Relaxed point defects in AsS2 (P21)

Each is one defect in a periodic cell, named by the atoms that it adds and removes. Nearby atoms may have rearranged, and its site needn't be the most stable one. Unless it was free, the lattice is the bulk crystal's, which may come from another functional.

P in place of one S atom (As24PS47, charge -1), loosely relaxed in r2SCAN+rVV10:
72
Lattice="0 -10.0069 0 -9.3776 0 7.586 -12.0844 0 -7.638" pbc="T T T"
S -11.923 -6.978 -6.772
As -11.51 -4.74 -6.422
S -10.524 -9.982 -6.068
P -9.736 -1.916 -5.851
S -13.2 -2.061 -5.075
S -14.525 -5.192 -5.046
As -12.541 -9.929 -4.863
S -10.722 -4.898 -4.274
As -10.223 -7.079 -4.078
As -8.971 -2.098 -3.604
As -16.102 -2.012 -3.529
S -15.612 -9.862 -3.317
S -8.426 -9.939 -3.33
As -6.589 -4.965 -2.851
As -13.72 -4.938 -2.881
S -11.762 -0.176 -2.723
S -13.201 -7.111 -2.634
S -6.017 -7.115 -2.592
S -4.721 -0.228 -2.616
S -11.024 -2.057 -2.491
S -18.172 -2.063 -2.419
S -3.889 -2.079 -2.417
S -9.431 -6.86 -1.888
S -16.56 -6.793 -1.919
S -8.605 -5.006 -1.667
S -15.746 -4.929 -1.702
As -7.565 -9.883 -1.207
As -14.724 -0.02 -1.158
S -14.434 -2.156 -1.005
S -7.255 -2.084 -0.818
As -19.411 -7.113 -0.491
As -12.298 -7.15 -0.515
As -5.098 -7.126 -0.471
S -19.043 -4.896 -0.198
S -12.001 -4.929 -0.197
S -4.827 -4.905 -0.17
S -9.479 -9.91 0.119
S -2.357 -9.874 0.126
S -16.686 -9.848 0.174
As -9.199 -2.114 0.449
As -2.096 -2.081 0.477
As -16.857 -2.018 0.644
S -14.204 -7.09 0.812
S -7.018 -7.081 0.845
As -13.888 -4.861 1.142
As -6.703 -4.863 1.189
S -12.926 -9.979 1.644
S -5.705 -9.958 1.664
S -12.066 -1.812 1.829
S -4.842 -1.786 1.903
S -17.58 -7.091 2.356
S -10.429 -7.071 2.375
S -3.268 -7.047 2.374
S -16.758 -5.235 2.569
S -9.617 -5.21 2.579
S -15.497 -2.131 2.552
S -8.286 -2.099 2.578
As -14.963 -9.99 2.822
As -7.718 -9.954 2.839
S -13.002 -4.905 3.282
S -5.835 -4.889 3.308
As -12.451 -7.06 3.531
As -5.27 -7.052 3.558
As -11.256 -2.052 3.997
S -10.721 -9.892 4.237
As -8.807 -4.951 4.739
S -8.249 -7.092 5.012
S -6.929 -0.22 5.001
S -11.658 -6.81 5.714
S -10.834 -4.953 5.917
As -9.847 -9.859 6.369
S -9.568 -2.071 6.704

P in place of one S atom (As24PS47, charge +1), loosely relaxed in r2SCAN+rVV10:
72
Lattice="0 -10.0069 0 -9.3776 0 7.586 -12.0844 0 -7.638" pbc="T T T"
S -12.035 -7.046 -6.792
As -11.729 -4.839 -6.488
S -10.732 -9.881 -6.093
P -9.1 -0.917 -5.383
S -14.595 -5.178 -5.063
S -13.163 -2.11 -5.044
As -12.693 -9.944 -4.78
S -10.849 -4.849 -4.352
As -10.323 -7.023 -4.115
As -16.186 -2.019 -3.61
S -8.436 -0.042 -3.564
S -15.637 -9.857 -3.426
As -9.085 -2.22 -3.44
As -6.61 -5.014 -2.898
As -13.772 -4.939 -2.903
S -13.237 -7.093 -2.653
S -11.789 -0.149 -2.67
S -6.075 -7.166 -2.612
S -4.606 -0.259 -2.623
S -18.183 -2.06 -2.442
S -11.127 -2.043 -2.39
S -16.632 -6.783 -1.908
S -9.513 -6.842 -1.939
S -8.633 -5.018 -1.705
S -15.8 -4.93 -1.715
As -14.698 -9.855 -1.305
S -14.534 -2.071 -0.998
S -7.16 -2.193 -0.731
As -7.148 -9.998 -0.565
As -19.467 -7.094 -0.485
As -12.275 -7.117 -0.545
As -5.102 -7.124 -0.517
S -19.217 -4.864 -0.24
S -12.015 -4.902 -0.217
S -4.878 -4.909 -0.189
S -2.333 -9.925 0.119
S -16.544 -9.786 0.092
S -9.262 -9.941 0.241
As -9.168 -2.196 0.539
As -2.047 -2.134 0.473
As -16.441 -2 0.458
S -14.192 -7.111 0.783
S -7.045 -7.129 0.812
As -13.91 -4.89 1.117
As -6.755 -4.918 1.166
S -12.776 -9.977 1.613
S -5.794 -9.918 1.648
S -11.941 -1.83 1.787
S -4.925 -1.759 1.789
S -17.684 -7.072 2.317
S -10.493 -7.109 2.338
S -3.315 -7.042 2.376
S -16.801 -5.245 2.533
S -15.33 -2.123 2.484
S -9.645 -5.267 2.551
S -8.236 -2.167 2.647
As -14.79 -9.982 2.815
As -7.907 -9.988 2.989
S -13.043 -4.919 3.257
S -5.897 -4.903 3.295
As -12.506 -7.077 3.505
As -5.317 -7.053 3.556
As -11.175 -2.114 3.987
S -10.622 -9.942 4.237
As -8.842 -5.003 4.713
S -8.295 -7.147 5.014
S -13.175 -2.125 5.149
S -6.901 -0.195 5.054
S -11.71 -6.833 5.686
S -10.873 -4.981 5.886
As -9.812 -9.904 6.396
S -9.514 -2.12 6.734

P in place of one S atom (As24PS47, charge +3), loosely relaxed in r2SCAN+rVV10:
72
Lattice="0 -10.0069 0 -9.3776 0 7.586 -12.0844 0 -7.638" pbc="T T T"
As -11.882 -4.795 -7.236
S -12.085 -6.836 -6.295
S -10.577 -0.001 -5.944
S -9.738 -1.859 -5.774
S -8.313 -7.12 -5.189
S -15.024 -4.936 -5.166
S -13.168 -2.128 -5.097
As -12.591 -0.004 -4.747
P -11.621 -5.919 -4.391
As -10.063 -7.613 -3.806
As -8.977 -2.172 -3.612
As -16.131 -1.982 -3.594
S -15.562 -9.851 -3.344
S -8.374 -0.025 -3.327
S -13.052 -6.738 -3.052
As -14.118 -4.723 -3.06
As -6.65 -4.933 -2.904
S -6.019 -7.081 -2.626
S -11.812 -0.351 -2.596
S -4.702 -0.168 -2.568
S -10.966 -2.206 -2.441
S -18.135 -2.024 -2.426
S -3.833 -1.992 -2.349
S -16.72 -6.929 -1.987
S -9.355 -6.92 -1.725
S -8.63 -5.006 -1.652
S -15.906 -5.068 -1.602
As -14.669 -9.881 -1.204
As -7.534 -9.927 -1.193
As -18.941 -7.071 -0.931
S -14.399 -2.086 -0.865
S -7.293 -2.143 -0.845
As -5.028 -7.051 -0.533
S -19.134 -4.86 -0.519
S -4.922 -4.801 -0.249
S -11.859 -4.845 0.028
S -16.565 -9.873 0.132
S -9.455 -9.921 0.115
S -2.254 -9.802 0.19
As -11.896 -7.054 0.22
As -9.244 -2.13 0.424
As -2.045 -2.027 0.443
As -16.336 -2.089 0.454
S -6.961 -7.088 0.848
As -6.854 -4.807 0.953
S -13.985 -7.013 1.128
As -13.757 -4.733 1.341
S -5.725 -9.979 1.628
S -12.877 -9.938 1.676
S -4.816 -1.779 1.86
S -11.983 -1.75 1.882
S -3.473 -6.894 2.259
S -10.474 -7.075 2.414
S -9.667 -5.186 2.445
S -16.991 -5.203 2.592
S -15.39 -2.116 2.571
S -8.286 -2.149 2.56
As -7.748 -0.002 2.824
As -14.911 -9.961 2.862
As -5.555 -7.128 3.211
S -6.071 -4.898 3.241
S -12.913 -4.798 3.483
As -12.517 -6.99 3.765
As -11.203 -1.972 4.069
S -10.657 -9.82 4.293
As -8.4 -4.946 4.4
S -8.217 -7.15 4.87
S -6.922 -0.2 4.98
S -11.567 -6.77 5.913
S -10.607 -4.935 6.029
As -9.761 -9.783 6.42
S -9.469 -1.997 6.727

P in place of one S atom (As24PS47, atomic moments summing to 0.5 μB), relaxed in r2SCAN+rVV10:
72
Lattice="0 -10.0069 0 -9.3776 0 7.586 -12.0844 0 -7.638" pbc="T T T"
S -11.971 -7.045 -6.797
As -11.636 -4.839 -6.466
S -10.625 -9.92 -6.032
P -9.695 -1.73 -5.844
S -14.545 -5.193 -5.044
S -13.151 -2.092 -5.046
As -12.648 -9.935 -4.749
S -10.782 -4.87 -4.323
As -10.227 -7.039 -4.082
As -9.06 -2.075 -3.561
As -16.13 -2.039 -3.607
S -15.586 -9.882 -3.372
S -8.478 -9.923 -3.295
As -6.58 -4.954 -2.862
As -13.731 -4.937 -2.884
S -13.192 -7.09 -2.62
S -6.031 -7.11 -2.608
S -11.831 -0.175 -2.62
S -4.745 -0.245 -2.618
S -18.14 -2.069 -2.432
S -11.077 -2.056 -2.412
S -3.903 -2.091 -2.418
S -16.592 -6.789 -1.905
S -9.438 -6.812 -1.905
S -8.601 -4.964 -1.679
S -15.756 -4.937 -1.703
As -14.734 -9.873 -1.222
As -7.577 -9.888 -1.184
S -14.457 -2.076 -0.904
S -7.254 -2.091 -0.819
As -19.421 -7.105 -0.518
As -12.267 -7.114 -0.497
As -5.104 -7.126 -0.491
S -19.135 -4.884 -0.22
S -11.979 -4.898 -0.185
S -4.825 -4.909 -0.175
S -16.645 -9.883 0.09
S -2.333 -9.902 0.148
S -9.461 -9.918 0.171
As -16.449 -2.102 0.398
As -9.18 -2.131 0.475
As -2.035 -2.107 0.477
S -14.186 -7.071 0.818
S -7.021 -7.089 0.833
As -13.863 -4.853 1.162
As -6.709 -4.872 1.169
S -12.91 -9.972 1.637
S -5.702 -9.958 1.668
S -12.065 -1.813 1.834
S -4.855 -1.799 1.861
S -17.597 -7.055 2.343
S -10.437 -7.077 2.367
S -3.28 -7.05 2.389
S -15.501 -2.123 2.522
S -16.76 -5.206 2.559
S -9.611 -5.221 2.562
S -8.268 -2.115 2.598
As -14.938 -9.983 2.813
As -7.718 -9.967 2.852
S -12.994 -4.9 3.292
S -5.847 -4.89 3.302
As -12.45 -7.063 3.533
As -5.291 -7.048 3.557
As -11.269 -2.071 4.004
S -10.727 -9.91 4.25
As -8.801 -4.955 4.719
S -8.251 -7.105 4.996
S -6.902 -0.221 5.01
S -11.655 -6.807 5.709
S -10.824 -4.951 5.905
As -9.839 -9.865 6.368
S -9.518 -2.078 6.715

P in place of one S atom (As24PS47, charge +2, atomic moments summing to 0.6 μB), relaxed in r2SCAN+rVV10:
72
Lattice="0 -10.0069 0 -9.3776 0 7.586 -12.0844 0 -7.638" pbc="T T T"
S -12.041 -7.172 -6.728
As -11.951 -4.955 -6.308
S -10.638 -9.964 -5.948
S -9.787 -1.794 -5.754
S -13.209 -2.146 -5.066
S -14.53 -5.208 -5.008
As -12.67 -10.001 -4.775
S -10.812 -4.903 -4.353
As -10.206 -7.063 -4.067
As -16.15 -2.069 -3.596
As -8.98 -2.004 -3.589
S -15.608 -9.917 -3.352
S -8.44 -9.856 -3.335
As -6.572 -4.934 -2.905
As -13.735 -4.937 -2.815
S -6.043 -7.096 -2.66
S -11.863 -0.245 -2.61
S -4.683 -0.205 -2.61
S -13.137 -7.08 -2.544
S -18.163 -2.088 -2.425
S -10.989 -2.066 -2.406
S -3.831 -2.045 -2.407
S -16.576 -6.835 -1.885
S -9.381 -6.807 -1.925
S -15.769 -4.969 -1.677
S -8.597 -4.938 -1.735
As -14.742 -9.888 -1.214
As -7.545 -9.857 -1.203
S -14.447 -2.101 -0.87
S -7.258 -2.07 -0.87
As -5.11 -7.141 -0.538
As -19.484 -7.234 -0.438
As -12.244 -7.196 -0.449
S -19.393 -4.911 -0.371
S -4.787 -4.92 -0.201
P -11.81 -4.885 -0.049
S -16.633 -9.912 0.117
S -9.432 -9.875 0.138
S -2.28 -9.905 0.147
As -16.376 -2.124 0.43
As -9.172 -2.084 0.452
As -2.087 -2.121 0.459
S -6.994 -7.085 0.805
S -14.149 -7.089 0.862
As -6.635 -4.868 1.156
As -13.875 -4.89 1.287
S -10.314 -5.116 1.416
S -12.882 -9.96 1.64
S -5.66 -9.98 1.65
S -12.001 -1.782 1.819
S -4.844 -1.831 1.856
S -17.614 -6.997 2.248
S -10.452 -6.958 2.3
S -3.186 -7.096 2.43
S -16.815 -5.143 2.514
S -15.434 -2.127 2.554
S -8.251 -2.116 2.567
As -14.896 -9.981 2.825
As -7.682 -9.98 2.832
S -5.812 -4.92 3.302
S -13.021 -4.879 3.39
As -5.238 -7.073 3.567
As -12.415 -7.037 3.605
As -11.214 -2.013 3.984
S -10.654 -9.863 4.264
S -6.897 -0.236 5.002
S -8.268 -7.108 5.076
As -8.587 -4.889 5.247
S -11.565 -6.786 5.761
S -10.823 -4.908 5.984
As -9.769 -9.892 6.389
S -9.51 -2.107 6.737
